Relaxed structures from a DFT study of an O vacancy near the interface of amorphous SiO2 on amorphous InGaZnO4 (model 2)

They can include metastable forms and reference structures, such as a clean host or a free molecule. Learned potentials proposed many of the starting structures, and made any amorphous part.

A periodic cell (Ga20In20O149Si35Zn20), relaxed in r2SCAN:
244
Lattice="11 0 0 0 11 0 0 0 26.7144" pbc="T T T"
O 4.837 2.997 0.022
O 3.405 9.035 0.042
O 7.05 1.379 0.141
In 8.452 5.784 0.158
Zn 9.053 1.125 0.263
O 7.289 3.906 0.543
Zn 10.692 3.509 0.725
O 6.757 6.914 0.743
Zn 5.881 0.202 1.017
O 6.658 9.44 1.024
O 9.75 10.473 0.979
Ga 2.495 10.498 1.054
Zn 2.618 7.548 1.192
O 9.682 7.705 1.208
O 3.963 6.32 1.734
O 4.186 -0.001 1.766
Zn 2.316 2.524 1.789
O 1.395 9.136 1.76
O 9.518 2.356 1.857
O 1.004 4.06 2.094
O 1.593 0.808 2.156
O 9.083 5.28 2.15
In 8.47 9.188 2.232
Zn 10.684 6.531 2.368
Zn 10.545 0.679 2.474
In 7.875 3.412 2.615
In 5.738 6.686 2.603
O 3.553 3.346 2.934
O 1.464 6.824 2.929
In 2.838 5.253 3.19
O 6.566 1.966 3.344
O 7.484 7.631 3.473
Ga 4.525 10.257 3.452
O 8.91 10.776 3.527
Ga 1.602 8.575 3.62
O 6.736 5.061 3.656
O 3.49 8.763 3.727
O 6.318 10.177 3.793
In 0.044 3.589 3.87
Ga 8.481 5.954 3.881
Zn 4.791 2.394 4.026
Zn 1.889 0.792 4.276
O 0.147 1.608 4.279
Ga 7.332 0.645 4.425
O 9.118 4.05 4.447
O 4.423 6.261 4.434
O 10.061 6.72 4.439
O 3.826 0.628 4.482
O 0.874 9.986 4.604
O 1.533 4.637 5.102
Zn 6.86 8.678 5.129
Zn 10.04 0.064 5.163
Ga 5.705 5.142 5.342
Ga 3.691 7.714 5.47
O 8.593 1.329 5.644
O 4.543 3.638 5.598
O 1.766 7.766 5.55
O 5.002 9.008 5.986
In 0.23 6.326 6.143
O 6.634 6.731 6.132
O 8.292 9.567 6.108
O 6.136 0.969 6.246
Ga 2.749 3.612 6.157
O 2.354 1.79 6.312
In 8.996 3.227 6.442
O 7.008 4.221 6.427
In 4.263 0.08 6.515
Ga 1.063 9.463 6.46
O 10.966 10.959 6.929
O 3.952 6.668 7.048
O 9.526 5.299 7.14
Zn 7.811 0.377 7.293
Zn 6.109 2.685 7.281
Ga 7.71 5.79 7.338
O 2.659 9.879 7.265
Ga 0.867 1.47 7.428
O 10.865 3.01 7.418
Zn 5.544 7.744 7.502
O 10.841 8.31 7.45
Ga 9.023 8.834 7.592
O 2.787 4.114 7.915
O 8.011 2.259 8.146
O 1.04 6.089 8.2
Ga 2.945 5.952 8.384
O 8.177 7.397 8.369
O 4.388 0.616 8.597
Zn 10.965 4.499 8.675
O 8.338 10.124 8.792
Zn 3.301 2.501 8.885
O 5.371 3.063 9.019
O 1.629 1.434 9.11
O 7.16 5.241 9.083
O 5.386 8.723 9.073
Ga 0.631 7.814 9.238
In 3.513 9.709 9.178
O 2.542 7.746 9.563
Ga 8.571 2.695 9.826
O 4.128 5.748 9.842
Ga 8.684 6.17 9.831
Ga 5.622 4.645 9.935
O 0.461 9.573 10.038
Zn 9.795 10.579 10.029
O 9.935 1.51 10.187
O 9.467 4.379 10.161
O 10.3 7.064 10.25
In 7.005 8.949 10.311
In 5.235 1.341 10.439
Ga 0.665 2.007 10.546
O 3.654 2.643 10.867
O 1.027 3.824 10.859
O 7.321 2.153 11.112
O 3.458 10.592 11.064
Ga 3.67 7.086 11.155
O 7.853 7.125 11.191
O 6.053 10.621 11.323
O 8.694 9.744 11.532
Ga 2.723 3.926 11.69
In 1.53 10.132 11.737
O 5.893 4.745 11.764
Zn 10.562 4.673 11.934
O 5.271 7.869 11.896
O 0.891 1.121 12.126
O 2.971 5.693 12.28
In 9.642 7.952 12.251
O 2.669 8.277 12.294
In 7.585 0.403 12.444
Zn 6.917 3.397 12.684
In 6.67 6.417 12.785
In 4.354 9.653 12.775
O 10.761 6.305 12.868
Zn 1.454 7.033 13.187
O 0.264 9.096 13.29
O 6.139 1.861 13.489
O 2.599 3.422 13.465
O 8.095 4.73 13.535
O 10.351 3.441 13.621
O 8.158 7.575 13.841
O 2.404 10.528 13.805
O 8.912 0.702 13.88
In 0.986 2.096 13.941
O 5.529 10.516 14.214
In 3.459 5.074 14.317
O 5.283 6.211 14.44
Si 1.101 9.876 14.478
Si 9.189 4.089 14.582
Si 5.554 1.035 14.767
O 0.132 0.096 14.998
O 2.162 6.509 15.106
Si 9.494 10.964 15.152
O 4.122 1.622 15.269
O 8.304 3.031 15.446
Si 8.17 8.082 15.377
O 9.007 9.454 15.372
O 4.014 8.272 15.553
Si 5.29 7.279 15.698
O 1.41 8.919 15.732
O 1.626 2.495 15.812
O 9.89 4.995 15.753
O 6.598 8.182 15.793
Si 2.519 7.8 16.04
O 6.543 1.187 16.057
Si 3.144 2.451 16.242
O 3.822 4.049 16.286
O 9.109 0.76 16.507
Si 7.932 1.876 16.501
O 8.825 7.168 16.516
O 5.056 6.315 16.978
Si 9.477 5.818 17.093
Si 4.708 4.824 17.476
O 2.591 7.591 17.627
O 3.237 1.933 17.75
O 6.04 3.997 17.727
O 7.953 2.409 18.02
O 8.412 5.026 18.022
O 10.701 6.196 18.09
Si 7.444 3.844 18.531
Si 10.367 10.652 18.463
O 3.895 4.901 18.844
O 9.346 9.374 18.896
Si 2.636 8.029 19.185
Si 2.685 1.881 19.252
O 3.072 9.56 19.423
O 9.906 0.799 19.601
O 1.963 3.265 19.585
Si 10.976 6.55 19.661
O 1.692 0.676 19.811
O 1.186 7.631 19.771
O 3.974 1.178 20.036
O 3.782 7.227 19.979
O 7.286 3.849 20.13
Si 4.018 5.674 20.276
O 0.358 5.175 20.439
O 9.711 7.252 20.395
Si 9.199 8.793 20.412
Si 3.017 10.863 20.371
Si 1.57 4.189 20.854
O 5.465 5.523 20.921
O 7.707 8.921 21.045
Si 9.615 0.431 21.149
O 2.876 5.067 21.232
O 10.078 9.85 21.33
Si 6.564 4.466 21.446
O 8.006 0.479 21.471
O 3.184 10.54 21.929
O 1.273 3.203 22.076
Si 7.351 10.12 22.107
O 10.396 1.365 22.19
O 5.745 10.091 22.245
O 5.792 3.297 22.267
O 7.606 5.25 22.357
Si 0.364 2.3 23.048
Si 4.422 10.651 22.98
O 8.316 7.635 23.345
O 4.796 1.145 23.469
O 9.876 5.724 23.57
Si 8.288 6.04 23.591
O 8.021 10.072 23.603
Si 5.292 2.668 23.654
O 10.535 3.304 23.989
O 1.282 1.419 24.064
O 3.913 9.796 24.24
O 3.985 3.428 24.286
O 1.252 5.35 24.416
Si 8.762 8.825 24.351
Si 10.726 4.807 24.548
O 6.494 2.821 24.753
O 3.195 7.24 24.771
O 10.297 9.03 24.758
O 7.638 5.668 24.995
Si 3.948 8.588 25.307
Si 2.163 6.18 25.465
O 5.519 8.255 25.492
Si 1.182 1.334 25.682
Si 3.555 3.492 25.841
O 8.062 8.51 25.799
O 10.243 4.848 26.113
O 3.022 4.967 26.2
O 1.517 10.848 26.205
O 10.788 1.872 26.283
O 2.367 2.406 26.293
Si 6.444 2.846 26.38
O 1.284 7.025 26.534
Si 6.681 8.281 26.58
In 10.958 8.952 26.709

A periodic cell (Ga20In20O149Si35Zn20), relaxed in r2SCAN:
244
Lattice="11 0 0 0 11 0 0 0 26.7144" pbc="T T T"
In 8.418 5.8 0.104
In 0.006 9.031 0.061
Zn 9.04 1.158 0.239
O 7.002 1.46 0.163
O 3.538 9.059 0.15
O 7.263 3.964 0.541
Zn 10.735 3.519 0.619
O 6.736 6.931 0.747
O 6.81 9.502 0.906
Zn 5.913 0.193 1.01
O 9.76 10.541 0.993
Ga 2.555 10.523 1.108
Zn 2.677 7.57 1.242
O 9.734 7.799 1.282
Zn 2.364 2.549 1.727
O 3.968 6.244 1.687
O 4.237 0.052 1.802
O 9.547 2.41 1.794
O 1.45 9.177 1.812
O 1.027 4.073 2.022
O 9.088 5.326 2.107
O 1.632 0.849 2.162
In 8.497 9.226 2.264
Zn 10.573 0.724 2.449
Zn 10.708 6.558 2.36
In 7.896 3.434 2.588
In 5.729 6.662 2.588
O 1.49 6.834 2.939
O 3.547 3.33 2.958
In 2.84 5.243 3.183
O 6.601 1.992 3.354
O 7.474 7.641 3.458
Ga 4.561 10.26 3.469
O 8.935 10.816 3.537
O 6.751 5.066 3.639
Ga 1.629 8.588 3.639
O 3.533 8.752 3.709
In 0.055 3.606 3.794
Ga 8.491 5.981 3.842
O 6.361 10.184 3.761
Zn 4.816 2.389 4.02
Zn 1.915 0.828 4.269
O 0.157 1.634 4.251
Ga 7.357 0.663 4.429
O 9.142 4.066 4.408
O 4.433 6.255 4.415
O 10.066 6.739 4.429
O 3.856 0.624 4.494
O 0.913 10.01 4.616
Zn 10.078 0.09 5.149
O 1.537 4.639 5.073
Zn 6.879 8.677 5.115
Ga 5.724 5.138 5.323
Ga 3.713 7.71 5.458
O 1.787 7.774 5.544
O 8.623 1.341 5.65
O 4.561 3.639 5.594
O 5.024 9.008 5.969
Ga 2.758 3.615 6.127
In 0.242 6.329 6.119
O 6.641 6.729 6.117
O 8.3 9.572 6.099
O 6.164 0.963 6.229
O 2.353 1.797 6.278
In 9.022 3.241 6.414
O 7.033 4.221 6.401
In 4.294 0.068 6.513
Ga 1.08 9.474 6.461
O 10.973 10.963 6.926
O 3.967 6.67 7.036
O 9.542 5.303 7.122
Zn 7.843 0.386 7.288
Zn 6.134 2.688 7.256
Ga 7.725 5.791 7.314
O 2.68 9.879 7.261
Ga 0.876 1.478 7.404
O 10.876 3.015 7.412
O 10.855 8.312 7.436
Zn 5.564 7.739 7.491
Ga 9.038 8.838 7.576
O 2.796 4.109 7.888
O 8.021 2.268 8.132
O 1.05 6.088 8.179
O 8.191 7.398 8.347
Ga 2.953 5.946 8.36
O 4.412 0.606 8.588
Zn 10.97 4.503 8.662
Zn 3.324 2.492 8.849
O 8.349 10.12 8.785
O 5.386 3.059 8.993
O 1.652 1.42 9.076
O 7.16 5.25 9.056
O 5.4 8.718 9.061
Ga 0.636 7.806 9.22
In 3.527 9.701 9.17
O 2.548 7.741 9.552
Ga 8.571 2.689 9.816
O 4.127 5.736 9.822
Ga 8.684 6.171 9.81
Ga 5.628 4.642 9.907
O 0.459 9.56 10.025
Zn 9.8 10.576 10.03
O 9.461 4.378 10.144
O 9.94 1.506 10.154
O 10.307 7.049 10.234
In 7.017 8.956 10.295
In 5.262 1.341 10.42
Ga 0.674 1.986 10.499
O 3.663 2.623 10.829
O 1.022 3.803 10.83
O 7.328 2.141 11.112
Ga 3.666 7.071 11.138
O 3.464 10.569 11.059
O 7.853 7.124 11.171
O 6.062 10.619 11.317
O 8.698 9.742 11.531
Ga 2.727 3.906 11.643
O 5.889 4.731 11.736
In 1.538 10.093 11.721
Zn 10.553 4.673 11.894
O 5.266 7.854 11.883
O 0.88 1.081 12.074
O 2.957 5.668 12.249
In 9.636 7.942 12.237
O 2.668 8.249 12.287
In 7.584 0.386 12.469
Zn 6.898 3.385 12.675
In 6.664 6.405 12.76
In 4.364 9.636 12.769
O 10.747 6.292 12.852
Zn 1.448 7.001 13.163
O 0.26 9.069 13.278
O 2.602 3.372 13.408
O 6.128 1.854 13.507
O 8.061 4.74 13.517
O 10.321 3.47 13.591
O 8.974 0.745 13.844
In 0.925 2.094 13.847
O 8.139 7.583 13.82
O 2.41 10.486 13.788
O 5.593 10.481 14.191
In 3.445 5.024 14.275
O 5.267 6.156 14.404
Si 1.105 9.839 14.463
Si 9.161 4.108 14.561
Si 5.578 0.993 14.778
O 0.142 0.044 15.011
O 2.151 6.457 15.082
Si 9.499 10.993 15.143
O 4.115 1.489 15.295
Si 8.138 8.108 15.348
O 8.889 9.525 15.331
O 8.281 3.045 15.422
O 4.01 8.206 15.546
O 1.575 2.473 15.697
O 9.841 5.027 15.737
Si 5.271 7.193 15.684
O 1.413 8.88 15.72
O 6.574 8.1 15.801
Si 2.51 7.744 16.02
O 6.588 1.161 16.055
Si 3.08 2.361 16.166
O 3.821 3.925 16.198
O 9.19 0.816 16.492
Si 7.975 1.879 16.491
O 8.876 7.26 16.489
O 5.026 6.193 16.936
Si 9.398 5.854 17.064
Si 4.618 4.714 17.433
O 2.572 7.538 17.606
O 2.976 1.84 17.678
O 5.914 3.895 17.851
O 8.229 5.096 17.892
O 7.979 2.45 18.002
O 10.566 6.188 18.136
Si 7.397 3.86 18.511
O 3.625 4.798 18.676
Si 1.882 1.714 18.874
Si 2.615 7.934 19.173
O 9.957 9.934 19.216
O 1.335 3.189 19.286
O 3.035 9.472 19.439
Si 10.992 0.206 19.545
Si 10.867 6.594 19.687
O 1.174 7.533 19.756
O 2.899 1.103 20.007
O 3.693 7.052 19.972
O 7.363 3.903 20.12
Si 3.794 5.46 20.155
O 10.025 1.247 20.379
O 9.725 7.537 20.362
O 0.093 5.197 20.502
Si 9.36 9.112 20.534
Si 2.612 10.603 20.537
O 1.013 10.498 20.626
Si 1.224 4.037 20.67
O 5.241 5.235 20.763
O 7.762 9.155 20.895
O 2.618 4.793 21.027
Si 6.498 4.457 21.379
Si 9.447 0.663 21.79
O 0.988 2.932 21.825
O 9.87 10.055 21.81
O 7.822 0.612 21.877
O 3.256 10.458 21.979
Si 7.308 10.074 22.186
O 5.895 3.242 22.253
O 7.354 5.475 22.263
O 5.718 9.915 22.305
O 10.06 1.563 22.978
Si 4.459 10.614 23.023
Si 0.483 2.307 23.216
O 4.902 1.115 23.4
O 9.633 4.997 23.423
O 8.819 7.416 23.359
Si 8.271 5.891 23.529
Si 5.333 2.644 23.624
O 7.909 9.773 23.672
O 1.412 1.247 24.038
O 3.977 3.38 24.189
O 0.5 3.509 24.28
O 0.948 6.035 24.289
Si 8.897 8.685 24.367
O 3.937 9.922 24.375
Si 10.79 4.922 24.523
O 6.487 2.84 24.759
O 3.228 7.368 24.804
O 10.345 9.16 24.829
O 7.571 5.659 24.937
Si 2.071 6.394 25.398
Si 4.02 8.669 25.379
O 5.598 8.319 25.457
Si 1.232 1.281 25.666
Si 3.484 3.541 25.722
O 8.174 8.229 25.777
O 2.772 4.977 25.913
O 10.248 4.936 26.073
O 10.809 1.837 26.21
O 2.405 2.378 26.265
O 1.559 10.819 26.262
Si 6.391 2.923 26.38
Si 6.759 8.273 26.546
O 1.319 7.161 26.604
O 4.785 3.197 26.673

A periodic cell (Ga20In20O149Si35Zn20, charge +1, net moment 1 μB), relaxed in r2SCAN:
244
Lattice="11 0 0 0 11 0 0 0 26.7144" pbc="T T T"
O 6.951 1.419 0.141
In 8.357 5.771 0.089
In 10.963 9.032 0.075
O 3.477 9.068 0.124
Zn 8.988 1.145 0.24
O 7.219 3.921 0.502
Zn 10.685 3.508 0.628
O 6.643 6.885 0.725
O 6.769 9.467 0.922
Zn 5.873 0.16 1.013
O 9.715 10.538 0.999
Ga 2.511 10.521 1.114
Zn 2.633 7.571 1.244
O 9.703 7.799 1.294
Zn 2.313 2.552 1.749
O 3.925 6.253 1.696
O 4.197 0.035 1.803
O 9.499 2.394 1.784
O 1.418 9.17 1.821
O 0.978 4.071 2.023
O 9.032 5.319 2.086
O 1.589 0.848 2.159
In 8.466 9.222 2.276
Zn 10.674 6.55 2.359
Zn 10.528 0.726 2.459
In 7.859 3.433 2.577
In 5.691 6.658 2.6
O 3.51 3.336 2.962
O 1.454 6.831 2.95
In 2.815 5.251 3.2
O 6.571 1.994 3.352
O 7.44 7.635 3.458
Ga 4.533 10.262 3.478
O 8.915 10.813 3.546
Ga 1.6 8.588 3.649
O 6.721 5.061 3.65
O 3.505 8.755 3.717
In 0.04 3.615 3.817
Ga 8.459 5.975 3.84
O 6.337 10.19 3.759
Zn 4.791 2.404 4.021
Zn 1.89 0.829 4.27
O 0.138 1.641 4.258
Ga 7.337 0.668 4.424
O 9.114 4.066 4.4
O 4.418 6.261 4.423
O 10.039 6.726 4.421
O 3.829 0.635 4.492
O 0.887 10.016 4.627
O 1.522 4.641 5.093
Zn 6.856 8.681 5.117
Zn 10.064 0.096 5.162
Ga 5.706 5.146 5.345
Ga 3.697 7.721 5.459
O 1.77 7.783 5.55
O 8.603 1.342 5.644
O 4.543 3.646 5.601
O 5.006 9.02 5.971
Ga 2.747 3.617 6.15
In 0.232 6.342 6.111
O 6.635 6.733 6.143
O 8.286 9.564 6.1
O 6.15 0.971 6.242
O 2.347 1.798 6.304
In 9.004 3.246 6.403
O 7.016 4.228 6.428
In 4.269 0.095 6.514
Ga 1.067 9.487 6.471
O 3.96 6.67 7.029
O 10.963 10.976 6.951
O 9.533 5.315 7.125
Zn 7.836 0.384 7.279
Zn 6.128 2.686 7.28
Ga 7.712 5.791 7.347
O 2.669 9.889 7.266
Ga 0.874 1.487 7.434
O 10.858 3.014 7.41
O 10.85 8.318 7.445
Zn 5.543 7.754 7.493
Ga 9.031 8.829 7.57
O 2.789 4.111 7.915
O 8.039 2.268 8.129
O 1.057 6.101 8.178
Ga 2.966 5.947 8.367
O 8.189 7.405 8.385
O 4.395 0.626 8.592
Zn 10.957 4.528 8.612
O 8.374 10.131 8.776
Zn 3.321 2.511 8.9
O 5.391 3.064 9.023
O 1.635 1.459 9.12
O 7.206 5.224 9.105
O 5.41 8.733 9.067
Ga 0.664 7.813 9.22
In 3.53 9.71 9.165
O 2.577 7.734 9.54
Ga 8.615 2.719 9.79
O 4.183 5.758 9.806
Ga 8.724 6.178 9.833
Ga 5.655 4.639 9.949
O 0.545 9.585 10.015
Zn 9.877 10.569 9.956
O 9.526 4.391 10.146
O 9.939 1.501 10.234
O 10.338 7.081 10.254
In 7.062 8.951 10.268
In 5.279 1.325 10.419
Ga 0.674 2 10.567
O 3.703 2.626 10.891
O 1.055 3.792 10.937
O 7.362 2.197 11.078
Ga 3.706 7.082 11.11
O 3.521 10.598 11.055
O 7.893 7.131 11.2
O 6.147 10.628 11.303
O 8.784 9.742 11.487
Ga 2.752 3.876 11.726
In 1.592 10.132 11.737
O 5.897 4.753 11.797
Zn 10.598 4.696 11.924
O 5.305 7.848 11.877
O 0.941 1.112 12.149
O 2.985 5.68 12.225
In 7.754 0.443 12.332
In 9.665 7.962 12.256
O 2.716 8.27 12.259
Zn 6.952 3.4 12.671
In 4.443 9.648 12.725
In 6.705 6.436 12.791
O 10.766 6.311 12.885
Zn 1.456 7.073 13.134
O 0.326 9.078 13.308
O 6.312 1.786 13.458
O 2.644 3.441 13.535
O 8.115 4.747 13.548
O 10.38 3.463 13.659
O 2.488 10.487 13.805
O 9.009 0.699 13.858
O 8.16 7.622 13.863
In 0.986 2.112 13.951
In 3.524 5.18 14.218
O 5.617 10.43 14.208
O 5.326 6.282 14.482
Si 1.174 9.87 14.479
Si 9.202 4.108 14.598
Si 5.715 0.951 14.714
O 0.213 0.094 15.003
O 4.272 1.587 15.134
O 2.184 6.544 15.051
Si 9.569 10.981 15.148
Si 8.184 8.13 15.396
O 9.038 9.49 15.404
O 8.31 3.05 15.456
O 4.032 8.268 15.71
O 1.751 2.373 15.832
O 9.891 5.01 15.788
Si 5.324 7.298 15.78
O 1.445 8.952 15.778
O 6.627 8.205 15.88
O 6.656 1.11 16.044
Si 3.309 2.477 16.021
O 3.945 4.064 16.109
Si 2.51 7.782 16.052
O 9.257 0.813 16.495
Si 8.023 1.853 16.492
O 8.853 7.213 16.532
O 5.1 6.28 17.044
Si 9.43 5.836 17.105
Si 4.73 4.763 17.406
O 3.557 2.054 17.602
O 2.457 7.455 17.627
O 6.003 3.904 17.789
O 8.004 2.39 18.018
O 8.323 5.042 17.984
O 10.591 6.204 18.181
Si 7.451 3.807 18.529
O 3.729 4.668 18.688
Si 2.778 2.182 18.938
Si 2.538 7.894 19.173
Si 10.574 0.044 19.325
O 1.568 3.115 19.296
O 9.736 9.627 19.286
O 2.968 9.438 19.407
Si 10.858 6.537 19.747
O 3.262 1.071 19.93
O 3.647 7.007 19.926
O 1.126 7.537 19.854
O 7.333 3.81 20.134
Si 3.847 5.441 20.147
O 0.985 10.88 20.172
O 9.734 1.096 20.256
Si 2.551 10.645 20.4
O 0.167 5.09 20.466
O 9.692 7.344 20.537
Si 1.298 3.978 20.716
O 5.3 5.284 20.733
Si 9.258 8.906 20.692
O 2.71 4.708 21.034
O 7.679 8.968 21.081
Si 6.496 4.424 21.384
Si 9.352 0.556 21.751
O 1.03 2.812 21.777
O 9.888 9.975 21.805
O 7.736 0.481 21.91
O 3.041 10.481 21.906
O 5.793 3.245 22.233
O 7.365 5.434 22.247
O 5.556 9.894 22.273
Si 7.159 9.983 22.267
O 10.022 1.522 22.852
Si 4.276 10.603 22.963
Si 0.439 2.236 23.181
O 4.729 1.113 23.301
O 9.631 5.004 23.387
O 8.78 7.408 23.375
Si 8.258 5.87 23.523
Si 5.228 2.617 23.601
O 7.765 9.714 23.747
O 1.335 1.183 24.032
O 3.895 3.372 24.183
O 0.453 3.472 24.194
O 0.94 5.991 24.284
O 3.785 9.879 24.303
Si 8.818 8.657 24.412
Si 10.768 4.889 24.505
O 6.394 2.757 24.726
O 3.21 7.325 24.815
O 7.54 5.599 24.911
O 10.25 9.185 24.852
Si 2.039 6.368 25.413
O 5.551 8.382 25.442
Si 3.958 8.666 25.36
Si 1.162 1.258 25.668
Si 3.424 3.514 25.728
O 8.115 8.145 25.806
O 2.722 4.951 25.944
O 10.209 4.898 26.043
O 10.74 1.837 26.178
O 2.34 2.352 26.247
O 1.488 10.801 26.275
Si 6.336 2.876 26.356
O 1.275 7.156 26.597
Si 6.688 8.247 26.558
O 4.732 3.157 26.659

A periodic cell (Ga20In20O149Si35Zn20, charge +1, net moment 1 μB), relaxed in r2SCAN:
244
Lattice="11 0 0 0 11 0 0 0 26.7144" pbc="T T T"
O 6.939 1.433 0.144
In 8.348 5.787 0.105
In 10.967 9.022 0.081
O 3.452 9.063 0.148
Zn 8.968 1.143 0.249
O 7.188 3.943 0.505
Zn 10.663 3.512 0.627
O 6.634 6.923 0.705
O 6.758 9.5 0.93
O 9.706 10.527 0.985
Zn 5.882 0.209 1.093
Ga 2.493 10.525 1.121
Zn 2.623 7.562 1.259
O 9.677 7.774 1.261
O 3.925 6.244 1.689
O 4.179 0.035 1.816
O 9.48 2.39 1.779
Zn 2.293 2.552 1.756
O 1.392 9.172 1.826
O 0.962 4.067 2.015
O 9.027 5.311 2.085
O 1.571 0.85 2.153
In 8.458 9.216 2.271
Zn 10.666 6.549 2.354
Zn 10.514 0.724 2.463
In 7.846 3.43 2.58
In 5.69 6.656 2.591
O 3.511 3.336 2.942
O 1.451 6.828 2.938
In 2.818 5.25 3.204
O 6.556 1.97 3.324
O 7.442 7.629 3.449
Ga 4.522 10.251 3.486
O 8.91 10.807 3.539
O 6.717 5.057 3.643
Ga 1.587 8.582 3.656
O 3.492 8.745 3.708
In 0.036 3.618 3.822
Ga 8.458 5.967 3.846
O 6.332 10.187 3.75
Zn 4.779 2.396 4.014
Zn 1.881 0.832 4.291
O 0.128 1.641 4.25
Ga 7.325 0.665 4.433
O 9.107 4.063 4.397
O 4.419 6.261 4.414
O 10.043 6.72 4.411
O 3.824 0.629 4.498
O 0.881 10.015 4.63
O 1.524 4.641 5.082
Zn 6.863 8.677 5.115
Zn 10.056 0.088 5.163
Ga 5.702 5.144 5.344
Ga 3.694 7.717 5.455
O 1.766 7.777 5.544
O 8.605 1.348 5.636
O 4.535 3.645 5.581
O 5.007 9.017 5.953
Ga 2.744 3.614 6.147
In 0.224 6.341 6.123
O 6.64 6.731 6.131
O 8.296 9.561 6.095
O 6.16 0.964 6.229
O 2.333 1.798 6.288
In 9.014 3.248 6.412
O 7.014 4.224 6.422
In 4.28 0.085 6.516
Ga 1.066 9.488 6.476
O 10.962 10.978 6.949
O 3.969 6.663 7.017
O 9.534 5.314 7.115
Zn 7.853 0.383 7.285
Zn 6.146 2.677 7.282
Ga 7.715 5.791 7.341
O 2.674 9.882 7.262
Ga 0.873 1.487 7.439
O 10.87 3.023 7.414
O 10.855 8.317 7.446
Zn 5.547 7.753 7.486
Ga 9.032 8.828 7.577
O 2.798 4.109 7.909
O 8.052 2.262 8.128
O 1.065 6.096 8.175
Ga 2.975 5.949 8.363
O 8.19 7.399 8.378
O 4.404 0.629 8.582
Zn -0.001 4.511 8.655
O 8.381 10.128 8.78
Zn 3.334 2.508 8.893
O 5.405 3.059 9.016
O 5.419 8.753 9.044
O 1.651 1.449 9.113
O 7.215 5.219 9.094
Ga 0.675 7.813 9.224
In 3.531 9.716 9.168
O 2.588 7.733 9.53
Ga 8.629 2.705 9.797
O 4.199 5.759 9.793
Ga 8.734 6.167 9.827
Ga 5.667 4.635 9.943
O 0.552 9.578 10.033
Zn 9.876 10.558 9.975
O 9.53 4.381 10.15
O 9.963 1.493 10.22
O 10.345 7.074 10.241
In 7.051 8.933 10.286
In 5.287 1.325 10.421
Ga 0.697 1.99 10.568
O 3.713 2.635 10.875
O 1.064 3.801 10.883
O 7.375 2.177 11.077
Ga 3.729 7.085 11.103
O 3.526 10.609 11.053
O 7.913 7.117 11.198
O 6.151 10.627 11.301
O 8.785 9.727 11.496
Ga 2.758 3.899 11.696
O 5.916 4.749 11.785
O 5.341 7.862 11.836
In 1.603 10.13 11.757
Zn 10.614 4.673 11.934
O 0.959 1.113 12.154
O 3.012 5.692 12.216
In 9.691 7.949 12.253
O 2.747 8.275 12.255
In 7.75 0.422 12.361
Zn 6.959 3.389 12.662
In 4.458 9.65 12.719
In 6.725 6.43 12.787
O 10.806 6.304 12.865
Zn 1.49 7.076 13.153
O 0.359 9.057 13.333
O 6.334 1.781 13.466
O 2.637 3.457 13.488
O 8.127 4.721 13.544
O 10.396 3.435 13.649
O 2.51 10.475 13.817
O 9.024 0.662 13.875
O 8.201 7.602 13.86
In 1.039 2.108 13.966
In 3.542 5.164 14.22
O 5.641 10.429 14.191
O 5.326 6.33 14.434
Si 1.204 9.856 14.508
Si 9.214 4.073 14.588
Si 5.729 0.946 14.722
O 0.244 0.086 15.018
O 4.296 1.587 15.142
O 2.217 6.547 15.061
Si 9.6 10.963 15.168
Si 8.215 8.118 15.391
O 9.096 9.46 15.423
O 8.337 3.019 15.465
O 1.815 2.41 15.824
O 9.896 4.994 15.766
Si 5.359 7.308 15.761
O 6.654 8.235 15.841
O 4.056 8.268 15.754
O 1.477 8.941 15.812
O 6.686 1.076 16.043
Si 3.376 2.484 16.084
O 4.028 4.078 16.064
Si 2.54 7.766 16.09
O 9.282 0.789 16.52
Si 8.043 1.824 16.504
O 8.84 7.183 16.542
O 5.218 6.266 17.002
Si 9.421 5.795 17.087
Si 4.737 4.782 17.407
O 3.602 2.166 17.655
O 2.488 7.409 17.663
O 5.972 3.907 17.887
O 7.987 2.368 18.029
O 8.319 5.007 17.972
O 10.59 6.146 18.162
Si 7.441 3.786 18.546
Si 2.348 1.778 18.61
O 3.66 4.849 18.592
O 1.503 3.04 19.205
Si 2.518 7.827 19.219
O 9.642 9.46 19.266
O 3.054 9.337 19.438
Si 10.873 6.442 19.722
O 3.15 1.012 19.829
O 1.026 7.579 19.816
Si 10.48 10.618 20.027
Si 3.805 5.353 20.129
O 3.498 6.927 20.111
O 7.401 3.797 20.166
O 1.025 10.623 20.157
O 9.756 1.047 20.263
Si 2.646 10.591 20.362
O 0.25 5.043 20.455
O 9.615 7.173 20.526
Si 1.333 3.832 20.608
Si 9.094 8.68 20.635
O 5.297 5.224 20.655
O 2.754 4.505 21.015
O 7.59 8.89 21.129
Si 6.487 4.415 21.363
O 9.873 10.017 21.573
O 0.937 2.716 21.717
O 7.604 0.456 21.821
Si 9.182 0.689 21.761
O 3.064 10.477 21.9
O 5.819 3.23 22.236
O 7.308 5.458 22.253
Si 7.1 9.95 22.299
O 5.524 9.81 22.391
O 9.896 1.556 22.88
Si 4.24 10.603 23.005
Si 0.383 2.242 23.153
O 4.765 1.093 23.316
O 8.722 7.45 23.335
O 9.601 5.051 23.377
Si 8.219 5.895 23.515
Si 5.229 2.617 23.596
O 7.904 9.812 23.689
O 1.232 1.157 24.009
O 0.415 3.488 24.145
O 3.885 3.356 24.166
O 0.923 6.002 24.286
O 3.705 9.908 24.341
Si 8.84 8.666 24.41
Si 10.745 4.907 24.49
O 6.39 2.775 24.728
O 3.204 7.33 24.83
O 10.297 9.126 24.825
O 7.531 5.661 24.921
Si 2.03 6.366 25.414
O 5.533 8.447 25.435
Si 3.926 8.683 25.378
Si 1.122 1.251 25.655
Si 3.404 3.501 25.708
O 8.088 8.229 25.782
O 2.709 4.941 25.924
O 10.185 4.892 26.026
O 10.706 1.844 26.163
O 2.31 2.342 26.203
O 1.463 10.801 26.272
Si 6.318 2.886 26.36
O 4.706 3.144 26.647
O 1.268 7.145 26.605
Si 6.669 8.296 26.555
